Relaxed structures from a DFT study of AlMe2Cl adsorbed on InP(100)-(2×2), ending in P dimers with one H each

They can include metastable forms and reference structures, such as a clean host or a free molecule. Learned potentials proposed many of the starting structures, and made any amorphous part.

A slab (AlC2ClH14In32P40), relaxed in r2SCAN+rVV10 with the first 36 atoms held:
90
Lattice="11.7716 0 0 0 11.7716 0 0 0 35" pbc="T T F"
H 9.888 3.954 5
H 4.827 4.875 5
H 4.002 9.84 5
H 10.713 10.761 5
P 0.841 0.858 5.992
P 7.988 2.084 5.992
P 6.727 6.744 5.992
P 2.102 7.97 5.992
P 9.548 3.659 6.342
P 5.167 5.169 6.342
P 3.662 9.545 6.342
P 11.052 11.055 6.342
In 8.865 0.208 7.516
In 11.735 2.735 7.516
In 6.096 2.969 7.502
In 8.619 5.86 7.502
In 2.979 6.093 7.516
In 5.849 8.621 7.516
In 0.21 8.854 7.502
In 2.733 11.746 7.502
P 4.414 1.472 8.81
P 10.3 7.357 8.81
P 1.472 4.414 8.851
P 7.357 10.3 8.851
P 7.357 4.414 9.139
P 1.472 10.3 9.139
P 10.3 1.472 9.177
P 4.414 7.357 9.177
In 0 0 10.48
In 5.886 0 10.48
In 2.943 2.943 10.48
In 8.829 2.943 10.48
In 0 5.886 10.48
In 5.886 5.886 10.48
In 2.943 8.829 10.48
In 8.829 8.829 10.48
P 4.461 4.349 11.944
P 10.253 4.482 11.945
P 7.427 7.307 11.947
P 1.542 1.416 11.953
P 7.287 1.523 11.958
P 1.402 7.411 11.964
P 10.354 10.232 11.951
P 4.361 10.368 11.951
In 0.015 2.961 13.25
In 5.886 8.832 13.249
In 2.939 5.871 13.264
In 8.828 11.76 13.255
In 2.959 0.004 13.588
In 5.859 2.943 13.578
In 8.858 5.902 13.57
In 11.743 8.824 13.599
P 10.293 1.493 14.624
P 4.438 7.333 14.642
P 1.477 4.408 14.673
P 7.368 10.279 14.653
P 7.346 4.444 15.089
P 1.471 10.301 15.144
P 4.395 1.486 15.171
P 10.299 7.35 15.187
In 11.714 0.278 16.334
In 8.916 2.821 16.328
In 3.003 8.555 16.338
In 6.041 11.639 16.315
In 2.69 3.018 16.413
In 0.257 5.819 16.388
In 5.83 6.101 16.405
In 8.554 8.859 16.386
P 5.143 9.522 17.544
P 9.581 11.02 17.53
P 8.011 0.815 17.649
P 11.056 3.667 17.559
P 3.667 5.169 17.566
P 0.828 2.09 17.915
P 2.105 6.736 17.905
P 6.712 7.975 17.927
Cl 7.257 3.939 18.84
H 10.677 3.971 18.886
H 4.012 4.858 18.901
H 4.812 9.888 18.869
H 9.841 10.804 18.904
H 4.942 1.366 19.337
Al 7.42 1.91 19.778
C 5.614 1.273 20.198
H 5.615 0.221 20.499
H 9.899 2.018 20.48
H 5.158 1.84 21.015
C 8.953 1.794 20.982
H 9.048 0.794 21.416
H 8.859 2.495 21.817

A slab (AlC2ClH14In32P40), relaxed in r2SCAN+rVV10 with the first 36 atoms held:
90
Lattice="11.7716 0 0 0 11.7716 0 0 0 35" pbc="T T F"
H 9.888 3.954 5
H 4.827 4.875 5
H 4.002 9.84 5
H 10.713 10.761 5
P 0.841 0.858 5.992
P 7.988 2.084 5.992
P 6.727 6.744 5.992
P 2.102 7.97 5.992
P 9.548 3.659 6.342
P 5.167 5.169 6.342
P 3.662 9.545 6.342
P 11.052 11.055 6.342
In 8.865 0.208 7.516
In 11.735 2.735 7.516
In 6.096 2.969 7.502
In 8.619 5.86 7.502
In 2.979 6.093 7.516
In 5.849 8.621 7.516
In 0.21 8.854 7.502
In 2.733 11.746 7.502
P 4.414 1.472 8.81
P 10.3 7.357 8.81
P 1.472 4.414 8.851
P 7.357 10.3 8.851
P 7.357 4.414 9.139
P 1.472 10.3 9.139
P 10.3 1.472 9.177
P 4.414 7.357 9.177
In 0 0 10.48
In 5.886 0 10.48
In 2.943 2.943 10.48
In 8.829 2.943 10.48
In 0 5.886 10.48
In 5.886 5.886 10.48
In 2.943 8.829 10.48
In 8.829 8.829 10.48
P 1.541 1.421 11.947
P 10.346 10.235 11.944
P 4.367 10.368 11.945
P 7.288 1.525 11.964
P 4.468 4.346 11.951
P 10.247 4.482 11.951
P 7.428 7.303 11.953
P 1.401 7.409 11.958
In 0 2.947 13.249
In 2.942 5.875 13.254
In 5.901 8.847 13.251
In 8.824 11.756 13.265
In 2.973 0.018 13.57
In 5.857 2.938 13.598
In 8.843 5.889 13.588
In 11.744 8.828 13.578
P 10.322 1.449 14.641
P 4.407 7.379 14.625
P 1.483 4.393 14.652
P 7.362 10.294 14.675
P 7.355 4.415 15.145
P 1.46 10.331 15.087
P 4.413 1.466 15.188
P 10.279 7.372 15.171
In 8.887 2.669 16.338
In 0.155 5.753 16.312
In 5.826 6.163 16.336
In 3.029 8.707 16.327
In 11.715 0.216 16.403
In 2.668 2.975 16.387
In 8.575 8.902 16.415
In 6.141 11.705 16.389
P 11.026 3.637 17.542
P 3.691 5.137 17.534
P 2.12 6.705 17.65
P 5.169 9.553 17.56
P 9.552 11.055 17.564
P 7.99 0.85 17.906
P 0.824 2.091 17.926
P 6.711 7.976 17.917
Cl 1.379 9.848 18.831
H 10.696 4.003 18.868
H 3.949 4.921 18.909
H 4.791 9.857 18.888
H 9.899 10.743 18.899
H 10.781 7.317 19.191
Al 1.47 7.811 19.76
C 11.402 7.217 20.089
H 11.356 6.169 20.402
H 3.91 7.906 20.569
H 10.916 7.808 20.872
C 2.946 7.667 21.029
H 3.028 6.658 21.443
H 2.816 8.35 21.874

A slab (AlC2ClH14In32P40), relaxed in r2SCAN+rVV10 with the first 36 atoms held:
90
Lattice="11.7716 0 0 0 11.7716 0 0 0 35" pbc="T T F"
H 9.888 3.954 5
H 4.827 4.875 5
H 4.002 9.84 5
H 10.713 10.761 5
P 0.841 0.858 5.992
P 7.988 2.084 5.992
P 6.727 6.744 5.992
P 2.102 7.97 5.992
P 9.548 3.659 6.342
P 5.167 5.169 6.342
P 3.662 9.545 6.342
P 11.052 11.055 6.342
In 8.865 0.208 7.516
In 11.735 2.735 7.516
In 6.096 2.969 7.502
In 8.619 5.86 7.502
In 2.979 6.093 7.516
In 5.849 8.621 7.516
In 0.21 8.854 7.502
In 2.733 11.746 7.502
P 4.414 1.472 8.81
P 10.3 7.357 8.81
P 1.472 4.414 8.851
P 7.357 10.3 8.851
P 7.357 4.414 9.139
P 1.472 10.3 9.139
P 10.3 1.472 9.177
P 4.414 7.357 9.177
In 0 0 10.48
In 5.886 0 10.48
In 2.943 2.943 10.48
In 8.829 2.943 10.48
In 0 5.886 10.48
In 5.886 5.886 10.48
In 2.943 8.829 10.48
In 8.829 8.829 10.48
P 7.288 1.522 11.947
P 4.462 4.347 11.944
P 10.253 4.48 11.945
P 1.54 1.418 11.964
P 7.428 7.306 11.958
P 1.401 7.413 11.953
P 10.353 10.233 11.951
P 4.361 10.368 11.951
In 2.928 5.867 13.25
In 8.829 11.768 13.249
In 0.003 2.958 13.263
In 5.887 8.839 13.255
In 2.971 0.004 13.597
In 5.857 2.929 13.57
In 8.854 5.885 13.58
In 11.754 8.825 13.588
P 10.277 1.494 14.642
P 4.422 7.334 14.625
P 1.464 4.421 14.671
P 7.345 10.322 14.652
P 7.366 4.386 15.092
P 1.47 10.3 15.143
P 4.414 1.48 15.184
P 10.318 7.343 15.173
In 11.713 0.276 16.339
In 5.801 6.014 16.335
In 2.999 8.551 16.331
In 8.673 8.965 16.314
In 8.886 2.727 16.403
In 2.685 3.011 16.384
In 0.251 5.809 16.414
In 6.16 11.747 16.382
P 5.127 9.591 17.524
P 9.571 11.082 17.544
P 11.048 3.659 17.568
P 3.658 5.161 17.559
P 6.698 8.027 17.653
P 8.002 0.856 17.927
P 0.84 2.095 17.905
P 2.116 6.74 17.914
Cl 7.505 4.941 18.844
H 10.705 3.971 18.904
H 4.03 4.854 18.888
H 4.862 9.81 18.897
H 9.896 10.712 18.87
H 9.707 7.588 19.584
Al 7.216 6.945 19.806
H 4.682 6.886 20.331
C 8.956 7.635 20.381
H 8.891 8.678 20.708
C 5.604 6.986 20.912
H 9.353 7.058 21.222
H 5.526 7.922 21.474
H 5.61 6.173 21.645

A slab (AlC2ClH14In32P40), relaxed in r2SCAN+rVV10 with the first 36 atoms held:
90
Lattice="11.7716 0 0 0 11.7716 0 0 0 35" pbc="T T F"
H 9.888 3.954 5
H 4.827 4.875 5
H 4.002 9.84 5
H 10.713 10.761 5
P 0.841 0.858 5.992
P 7.988 2.084 5.992
P 6.727 6.744 5.992
P 2.102 7.97 5.992
P 9.548 3.659 6.342
P 5.167 5.169 6.342
P 3.662 9.545 6.342
P 11.052 11.055 6.342
In 8.865 0.208 7.516
In 11.735 2.735 7.516
In 6.096 2.969 7.502
In 8.619 5.86 7.502
In 2.979 6.093 7.516
In 5.849 8.621 7.516
In 0.21 8.854 7.502
In 2.733 11.746 7.502
P 4.414 1.472 8.81
P 10.3 7.357 8.81
P 1.472 4.414 8.851
P 7.357 10.3 8.851
P 7.357 4.414 9.139
P 1.472 10.3 9.139
P 10.3 1.472 9.177
P 4.414 7.357 9.177
In 0 0 10.48
In 5.886 0 10.48
In 2.943 2.943 10.48
In 8.829 2.943 10.48
In 0 5.886 10.48
In 5.886 5.886 10.48
In 2.943 8.829 10.48
In 8.829 8.829 10.48
P 10.252 4.476 11.943
P 1.405 7.411 11.946
P 10.351 10.237 11.946
P 1.542 1.419 11.965
P 7.287 1.525 11.953
P 4.465 4.345 11.952
P 7.424 7.304 11.957
P 4.362 10.37 11.951
In 2.916 5.856 13.249
In 0.012 2.966 13.266
In 5.903 8.857 13.255
In 8.818 11.758 13.252
In 2.971 0.005 13.6
In 5.855 2.922 13.586
In 8.861 5.891 13.574
In 11.758 8.826 13.571
P 10.293 1.476 14.628
P 4.393 7.369 14.602
P 1.445 4.44 14.69
P 7.377 10.293 14.674
P 7.372 4.393 15.115
P 10.33 7.346 15.134
P 1.467 10.3 15.142
P 4.415 1.469 15.196
In 5.752 6.037 16.267
In 2.985 8.556 16.35
In 11.701 0.257 16.352
In 8.904 2.695 16.374
In 2.667 3.001 16.375
In 0.216 5.838 16.447
In 8.71 8.915 16.366
In 6.166 11.716 16.38
P 3.649 5.154 17.538
P 5.14 9.558 17.542
P 11.041 3.661 17.565
P 6.698 7.976 17.648
P 9.56 11.071 17.561
P 7.996 0.855 17.919
P 0.827 2.089 17.906
P 2.114 6.734 17.925
H 7.541 4.8 18.784
H 10.693 3.971 18.9
H 4.045 4.854 18.863
Cl 9.893 7.349 18.875
H 4.886 9.778 18.917
H 9.893 10.721 18.89
Al 7.819 7.189 19.706
C 7.378 5.276 19.76
H 6.337 5.091 20.042
H 8.006 4.737 20.477
H 7.751 9.488 20.845
C 7.525 8.463 21.152
H 6.487 8.45 21.5
H 8.156 8.241 22.017

A slab (AlC2ClH14In32P40), relaxed in r2SCAN+rVV10 with the first 36 atoms held:
90
Lattice="11.7716 0 0 0 11.7716 0 0 0 35" pbc="T T F"
H 9.888 3.954 5
H 4.827 4.875 5
H 4.002 9.84 5
H 10.713 10.761 5
P 0.841 0.858 5.992
P 7.988 2.084 5.992
P 6.727 6.744 5.992
P 2.102 7.97 5.992
P 9.548 3.659 6.342
P 5.167 5.169 6.342
P 3.662 9.545 6.342
P 11.052 11.055 6.342
In 8.865 0.208 7.516
In 11.735 2.735 7.516
In 6.096 2.969 7.502
In 8.619 5.86 7.502
In 2.979 6.093 7.516
In 5.849 8.621 7.516
In 0.21 8.854 7.502
In 2.733 11.746 7.502
P 4.414 1.472 8.81
P 10.3 7.357 8.81
P 1.472 4.414 8.851
P 7.357 10.3 8.851
P 7.357 4.414 9.139
P 1.472 10.3 9.139
P 10.3 1.472 9.177
P 4.414 7.357 9.177
In 0 0 10.48
In 5.886 0 10.48
In 2.943 2.943 10.48
In 8.829 2.943 10.48
In 0 5.886 10.48
In 5.886 5.886 10.48
In 2.943 8.829 10.48
In 8.829 8.829 10.48
P 1.549 1.41 11.95
P 4.459 4.369 11.949
P 10.243 4.488 11.94
P 10.33 10.24 11.949
P 7.296 1.503 11.956
P 7.422 7.308 11.963
P 1.428 7.4 11.954
P 4.365 10.366 11.957
In 0.01 2.961 13.223
In 2.975 5.907 13.302
In 5.892 8.844 13.269
In 8.776 11.711 13.299
In 5.855 2.929 13.546
In 11.762 8.827 13.539
In 2.97 0.008 13.599
In 8.853 5.892 13.586
P 10.296 1.465 14.586
P 1.479 4.411 14.636
P 4.429 7.416 14.725
P 7.297 10.28 14.762
P 7.36 4.374 15.089
P 10.356 7.348 15.122
P 1.438 10.301 15.101
P 4.414 1.511 15.15
In 11.71 0.265 16.308
In 8.902 2.677 16.312
In 5.788 6.013 16.336
In 8.721 8.918 16.343
In 2.685 3.013 16.36
In 0.278 5.817 16.353
In 2.969 8.658 16.418
In 6.05 11.738 16.442
P 11.051 3.654 17.503
P 9.566 11.09 17.532
P 3.633 5.165 17.553
P 7.229 7.496 17.836
P 4.623 10.074 17.807
P 7.997 0.866 17.877
P 0.833 2.089 17.869
P 2.088 6.737 17.899
H 8.905 5.719 18.077
H 3.792 10.905 18.6
H 10.706 3.963 18.841
C 8.341 6.343 18.772
H 3.99 4.861 18.886
H 9.906 10.764 18.866
H 7.744 5.704 19.424
H 9.042 6.911 19.386
Al 5.943 8.813 19.391
H 7.573 10.717 20.038
Cl 4.723 7.376 20.42
C 7.05 9.913 20.56
H 7.794 9.303 21.081
H 6.427 10.379 21.33
